Relaxed surfaces of SbO2 (Cc)

Miller indices refer to the conventional cell with roughly a = 10.2 Å, b = 5.6 Å, c = 7.5 Å, beta = 93.8°. A slab's termination, or an adsorbate's site, needn't be the most stable one. Unless it was free, the lattice is the bulk crystal's, which may come from another functional.

A (100) slab (48 O and 24 Sb atoms), relaxed in r2SCAN with the first 28 atoms held:
72
Lattice="7.5477 0 0 0 11.2553 0 0 0 29.5439" pbc="T T F"
O 3.962 2.378 12.228
O 0.188 3.249 12.228
O 3.962 8.006 12.228
O 0.188 8.877 12.228
O 6.001 2.206 14.149
Sb 0.34 2.759 14.062
Sb 4.114 2.869 14.062
O 2.227 3.421 14.149
O 6.001 7.834 14.149
Sb 0.34 8.386 14.062
Sb 4.114 8.496 14.062
O 2.227 9.049 14.149
O 0.838 0.955 14.427
O 4.612 4.673 14.427
O 0.838 6.583 14.427
O 4.612 10.3 14.427
O 3.822 1.541 15.415
O 0.048 4.087 15.415
O 3.822 7.169 15.415
O 0.048 9.714 15.415
Sb 5.388 0.284 15.764
Sb 1.614 5.343 15.764
Sb 5.388 5.912 15.764
Sb 1.614 10.971 15.764
O 0.517 0.436 17.316
O 4.291 5.192 17.316
O 0.517 6.063 17.316
O 4.291 10.82 17.316
O 5.873 0.197 7.987
O 2.1 5.431 7.99
O 1.559 0.874 8.156
O 5.333 4.757 8.155
Sb 3.715 0.328 8.273
Sb 7.489 5.301 8.272
Sb 7.523 0.149 8.847
Sb 3.75 5.482 8.849
O 4.304 7.297 9.035
O 0.53 9.589 9.034
O 3.915 1.887 9.404
O 0.14 3.742 9.405
O 7.236 6.522 9.844
O 3.463 10.364 9.845
O 2.046 7.867 10.357
Sb 0.116 8.292 10.404
Sb 3.89 8.594 10.406
O 5.82 9.02 10.357
O 7.412 1.097 10.495
O 3.642 4.534 10.498
Sb 1.206 2.651 10.641
Sb 4.981 2.977 10.642
O 5.507 1.856 18.562
O 1.733 9.399 18.562
Sb 4.538 0.226 19.11
Sb 0.764 11.029 19.11
O 2.624 0.962 19.2
Sb 4.442 5.552 19.157
Sb 0.668 5.704 19.156
O 6.398 10.293 19.2
O 1.186 3.845 19.306
O 4.96 7.41 19.305
O 6.363 5.049 19.427
O 2.589 6.207 19.426
O 0.308 1.431 20.081
O 4.089 3.884 20.079
O 0.316 7.372 20.079
O 4.081 9.824 20.08
Sb 5.904 2.652 20.352
Sb 2.13 8.602 20.351
Sb 2.038 2.478 20.454
Sb 5.812 8.777 20.454
O 4.816 1.073 20.882
O 1.043 10.182 20.882

A (100) slab (24 O and 12 Sb atoms), relaxed in r2SCAN with the first 12 atoms held:
36
Lattice="5.6276 0 0 0 7.5477 0 0 0 27.7099" pbc="T T F"
Sb 2.869 0.34 12.228
Sb 2.759 4.114 12.228
O 2.206 2.227 12.315
O 3.421 6.001 12.315
O 4.673 0.838 12.593
O 0.955 4.612 12.593
O 1.541 0.048 13.581
O 4.087 3.822 13.581
Sb 0.284 1.614 13.93
Sb 5.343 5.388 13.93
O 5.192 0.517 15.482
O 0.436 4.291 15.482
Sb 3.597 4.952 6.849
O 5.423 7.329 7.104
Sb 0.058 1.712 7.205
O 2.91 3.237 7.54
O 2.367 6.009 7.895
O 5.203 4.792 7.972
O 1.592 1.207 8.31
Sb 0.606 6.348 8.671
O 4.799 1.783 8.971
Sb 2.972 2.204 9.201
O 2.819 0.553 10.344
O 2.968 3.829 10.311
O 1.869 1.543 16.257
O 3.933 5.574 16.821
Sb 0.245 0.722 17.245
O 4.737 2.74 17.265
Sb 5.621 4.655 17.296
O 0.941 6.424 17.47
Sb 2.901 2.111 17.752
O 2.018 3.924 18.021
O 4.092 0.535 18.208
Sb 3.119 5.744 18.596
O 1.397 1.311 18.766
O 4.849 4.775 19.085

A (110) slab (24 O and 12 Sb atoms), relaxed in r2SCAN with the first 12 atoms held:
36
Lattice="5.8235 0 0 -0.427 7.5356 0 0 0 27.859" pbc="T T F"
O 3.064 4.235 12.065
O 1.749 7.149 12.099
Sb 2.851 2.655 13.333
O 1.04 3.329 13.771
Sb 2.363 6.407 13.831
O 4.431 0.063 13.952
O 3.797 3.807 14.714
O 0.058 5.662 14.731
O 1.789 0.383 14.762
Sb -0.179 3.759 15.172
Sb 5.378 7.524 15.269
O 5.508 1.861 15.794
O 5.507 1.662 7.44
O 5.246 5.94 7.808
Sb 5.591 3.773 7.894
Sb 5.791 0.135 8.469
O 3.917 3.461 8.846
O 1.798 0.407 8.904
O 0.871 3.663 9.539
O 2.728 5.792 9.792
O 4.826 0.397 10.118
Sb 2.66 3.884 10.206
Sb 2.929 0.085 10.423
O 2.691 1.983 10.884
O 0.289 4.057 16.996
O 4.992 7.043 17.063
Sb -0.066 2.48 18.218
O 3.934 3.246 18.541
Sb 5.365 6.356 18.919
O 1.182 7.403 19.351
O 0.966 3.615 19.556
O 4.539 0.165 19.668
Sb 2.794 3.499 20.059
O 3.181 5.19 20.717
Sb 2.535 7.414 20.808
O 2.933 1.965 21.123
